Relaxed structures: Pm-3m RuAl(110) on P-3m1 SrMg2As2(10-11)

9 cells of RuAl(110) on 3 of SrMg2As2(10-11), with [001] along [2-1-1-3]; the film is strained by +1.8% and −4.5% in the plane and +1.5% along its normal. The learned potential PET-MAD placed the film on the substrate, for up to three pairs of terminations. DFT then relaxed up to 6 Å on each side of the interface, with the rest of the substrate held and the rest of the film rigid, and the same atoms of each slab alone.

The interface (54 Al, 36 As, 36 Mg, 54 Ru and 18 Sr atoms), relaxed in r2SCAN+rVV10:
198
Lattice="2.201 8.3142 0 -13.2059 0 0 0 0 44.8" pbc="T T F"
Mg -11.007 4.292 6.955
Mg -6.605 4.292 6.955
Mg -2.203 4.292 6.955
As -8.805 5.594 7.368
As -4.403 5.594 7.368
As -0.001 5.594 7.368
Sr -11.007 7.932 7.634
Sr -6.605 7.932 7.634
Sr -2.203 7.932 7.634
As -11.007 1.861 7.867
As -6.605 1.861 7.867
As -2.203 1.861 7.867
Mg -8.805 3.102 8.706
Mg -4.403 3.102 8.706
Mg -0.001 3.102 8.706
Mg -8.805 6.01 10.013
Mg -4.403 6.01 10.013
Mg -0.001 6.01 10.013
As -11.007 7.331 10.761
As -6.605 7.331 10.761
As -2.203 7.331 10.761
Sr -11.007 1.328 11.034
Sr -6.605 1.328 11.034
Sr -2.203 1.328 11.034
As -8.805 3.625 11.303
As -4.403 3.625 11.303
As -0.001 3.625 11.303
Mg -11.005 4.927 12.025
Mg -6.603 4.927 12.025
Mg -2.201 4.927 12.025
Mg -11.005 7.78 13.413
Mg -6.603 7.78 13.413
Mg -2.201 7.78 13.413
As -11.005 0.765 14.172
As -6.603 0.765 14.172
As -2.201 0.765 14.172
Sr -8.804 3.07 14.413
Sr -4.402 3.07 14.413
Sr 0 3.07 14.413
As -11.005 5.376 14.653
As -6.603 5.376 14.653
As -2.201 5.376 14.653
Mg -8.804 6.675 15.412
Mg -4.402 6.675 15.412
Mg 0 6.675 15.412
Mg -11.005 1.213 16.8
Mg -6.603 1.213 16.8
Mg -2.201 1.213 16.8
As -8.804 2.513 17.56
As -4.402 2.513 17.56
As 0 2.513 17.56
Sr -11.005 4.818 17.8
Sr -6.603 4.818 17.8
Sr -2.201 4.818 17.8
As -8.804 7.124 18.041
As -4.402 7.124 18.041
As 0 7.124 18.041
Mg -8.804 0.109 18.8
Mg -4.402 0.109 18.8
Mg 0 0.109 18.8
Mg -8.804 2.961 20.188
Mg -4.402 2.961 20.188
Mg 0 2.961 20.188
As -6.613 4.244 20.931
As -11.031 4.263 21.035
As -2.196 4.275 20.956
Sr -8.83 6.575 21.198
Sr -4.4 6.57 21.207
Sr -0.005 6.553 21.199
As -4.404 0.539 21.382
As 0.026 0.546 21.405
As -8.796 0.568 21.412
Mg -2.185 1.819 22.086
Mg -6.585 1.841 22.216
Mg -10.975 1.866 22.23
Mg -6.622 4.888 23.45
Mg -2.251 4.739 23.606
Mg -11.047 4.782 23.726
As -4.475 6.01 24.396
As -8.84 6.083 24.36
Sr -6.655 8.244 24.486
Sr -2.197 8.214 24.458
Sr 2.163 8.283 24.489
As -2.307 2.181 24.633
As -0.075 5.958 24.82
As -6.608 1.991 24.924
As -10.932 2.287 24.949
Mg -0.133 3.329 25.106
Mg -4.517 3.514 25.075
Mg -8.663 3.567 25.057
Ru -4.849 5.617 27.009
Ru -9.024 6.462 26.96
Ru -1.462 1.862 27.141
Ru -0.024 7.368 27.14
Ru -6.344 0.146 27.204
Ru -10.53 0.963 27.22
Ru -5.639 2.752 27.287
Ru -9.853 3.644 27.319
Ru -0.699 4.757 27.253
Al -11.428 5.588 27.314
Al -3.855 0.966 27.433
Al -8.123 1.88 27.406
Al -3.135 3.747 27.424
Al -7.322 4.647 27.37
Al -2.511 6.54 27.377
Al -6.615 7.412 27.422
Al -12.95 0.01 27.462
Al -12.289 2.781 27.477
Al -1.858 0.494 29.347
Al -5.259 4.221 29.34
Al -9.422 5.128 29.332
Al -4.54 6.971 29.308
Al -8.705 7.859 29.342
Al -6.024 1.411 29.419
Al -10.186 2.324 29.43
Al -1.123 3.263 29.354
Ru -2.823 5.13 29.447
Ru -6.982 6.025 29.432
Al -0.383 6.067 29.385
Ru -11.147 6.943 29.449
Ru -8.475 0.49 29.457
Ru -12.63 1.405 29.487
Ru -3.578 2.361 29.465
Ru -7.732 3.276 29.45
Ru -11.889 4.212 29.455
Ru -2.102 7.893 29.45
Ru -6.393 0.025 31.529
Ru -10.552 0.945 31.538
Ru -1.5 1.883 31.523
Ru -5.653 2.818 31.537
Ru -9.81 3.739 31.537
Ru -0.768 4.655 31.532
Ru -4.92 5.584 31.509
Ru -9.075 6.497 31.512
Ru -0.025 7.432 31.526
Al -12.995 0.025 31.576
Al -3.946 0.959 31.564
Al -8.099 1.884 31.561
Al -12.253 2.815 31.57
Al -3.203 3.741 31.57
Al -7.364 4.655 31.565
Al -11.527 5.577 31.574
Al -2.47 6.506 31.564
Al -6.634 7.421 31.559
Ru -8.466 0.498 33.684
Al -1.864 0.498 33.671
Ru -12.624 1.422 33.684
Al -6.022 1.422 33.671
Al -10.179 2.345 33.671
Ru -3.575 2.345 33.684
Ru -7.733 3.269 33.684
Al -1.131 3.269 33.671
Ru -11.89 4.193 33.684
Al -5.288 4.193 33.671
Al -9.445 5.117 33.671
Ru -2.842 5.117 33.684
Ru -6.999 6.041 33.684
Al -0.397 6.041 33.671
Ru -11.156 6.964 33.684
Al -4.554 6.964 33.671
Al -8.712 7.888 33.671
Ru -2.108 7.888 33.684
Al -12.991 0.035 35.805
Ru -6.388 0.036 35.789
Ru -10.545 0.96 35.789
Al -3.943 0.959 35.805
Al -8.1 1.883 35.805
Ru -1.496 1.884 35.789
Al -12.258 2.807 35.805
Ru -5.654 2.808 35.789
Ru -9.811 3.731 35.789
Al -3.209 3.73 35.805
Al -7.367 4.654 35.805
Ru -0.763 4.655 35.789
Al -11.524 5.578 35.805
Ru -4.92 5.579 35.789
Ru -9.078 6.503 35.789
Al -2.475 6.502 35.805
Al -6.633 7.426 35.805
Ru -0.029 7.427 35.789
Ru -8.465 0.498 37.909
Al -1.863 0.499 37.91
Ru -12.623 1.422 37.909
Al -6.02 1.423 37.91
Al -10.178 2.347 37.91
Ru -3.574 2.346 37.909
Ru -7.732 3.27 37.909
Al -1.129 3.271 37.91
Ru -11.889 4.194 37.909
Al -5.287 4.194 37.91
Al -9.444 5.118 37.91
Ru -2.841 5.117 37.909
Ru -6.998 6.041 37.909
Al -0.396 6.042 37.91
Ru -11.155 6.965 37.909
Al -4.553 6.966 37.91
Al -8.71 7.89 37.91
Ru -2.107 7.889 37.909

The strained slab of Pm-3m RuAl(110) alone (54 Al and 54 Ru atoms), relaxed in r2SCAN+rVV10:
108
Lattice="2.201 8.3142 0 -13.2059 0 0 0 0 24" pbc="T T F"
Al -3.953 0.953 6.65
Al -8.111 1.876 6.65
Al -12.268 2.8 6.65
Al -7.378 4.647 6.65
Al -11.534 5.572 6.65
Al -2.487 6.495 6.65
Al -6.642 7.419 6.65
Al -13.002 0.028 6.65
Ru -6.398 0.029 6.707
Ru -10.556 0.951 6.707
Ru -1.507 1.876 6.707
Ru -5.665 2.8 6.707
Ru -9.823 3.724 6.707
Al -3.219 3.723 6.65
Ru -0.773 4.648 6.707
Ru -4.932 5.57 6.707
Ru -9.088 6.496 6.707
Ru -0.041 7.418 6.707
Ru -8.478 0.49 8.797
Al -1.875 0.49 8.823
Ru -12.636 1.414 8.797
Al -6.032 1.414 8.823
Al -10.19 2.338 8.822
Ru -3.587 2.338 8.797
Ru -7.744 3.261 8.797
Al -1.141 3.262 8.823
Ru -11.902 4.186 8.797
Al -5.299 4.186 8.823
Al -9.456 5.109 8.822
Ru -2.853 5.109 8.797
Ru -7.011 6.033 8.797
Al -0.408 6.033 8.823
Ru -11.168 6.957 8.797
Al -4.565 6.957 8.822
Al -8.723 7.881 8.823
Ru -2.12 7.881 8.797
Al -13.002 0.028 10.922
Ru -6.399 0.028 10.932
Ru -10.557 0.952 10.932
Al -3.954 0.952 10.922
Al -8.111 1.876 10.922
Ru -1.508 1.876 10.932
Al -12.269 2.8 10.922
Ru -5.666 2.8 10.932
Ru -9.823 3.724 10.932
Al -3.22 3.724 10.922
Al -7.378 4.647 10.922
Ru -0.775 4.647 10.932
Al -11.535 5.571 10.922
Ru -4.932 5.571 10.932
Ru -9.09 6.495 10.932
Al -2.487 6.495 10.922
Al -6.644 7.419 10.922
Ru -0.041 7.419 10.932
Ru -8.478 0.49 13.07
Al -1.876 0.49 13.056
Ru -12.636 1.414 13.07
Al -6.034 1.414 13.056
Al -10.191 2.338 13.056
Ru -3.587 2.338 13.07
Ru -7.745 3.262 13.07
Al -1.142 3.262 13.056
Ru -11.902 4.186 13.07
Al -5.3 4.186 13.056
Al -9.457 5.109 13.056
Ru -2.854 5.109 13.07
Ru -7.011 6.033 13.07
Al -0.409 6.033 13.056
Ru -11.168 6.957 13.07
Al -4.566 6.957 13.056
Al -8.724 7.881 13.056
Ru -2.12 7.881 13.07
Al -13.003 0.028 15.191
Ru -6.399 0.029 15.174
Ru -10.557 0.952 15.174
Al -3.955 0.952 15.191
Al -8.112 1.875 15.191
Ru -1.508 1.876 15.174
Al -12.269 2.799 15.191
Ru -5.666 2.8 15.174
Ru -9.823 3.724 15.174
Al -3.221 3.723 15.191
Al -7.378 4.647 15.191
Ru -0.775 4.648 15.174
Al -11.536 5.571 15.191
Ru -4.932 5.571 15.174
Ru -9.089 6.495 15.174
Al -2.487 6.494 15.191
Al -6.645 7.418 15.191
Ru -0.041 7.419 15.174
Ru -8.477 0.491 17.294
Al -1.875 0.492 17.295
Ru -12.634 1.415 17.294
Al -6.032 1.416 17.295
Al -10.19 2.339 17.295
Ru -3.586 2.339 17.294
Ru -7.743 3.262 17.294
Al -1.141 3.263 17.295
Ru -11.901 4.186 17.294
Al -5.298 4.187 17.295
Al -9.456 5.111 17.295
Ru -2.852 5.11 17.294
Ru -7.01 6.034 17.294
Al -0.407 6.035 17.295
Ru -11.167 6.957 17.294
Al -4.565 6.958 17.295
Al -8.722 7.882 17.295
Ru -2.119 7.881 17.294
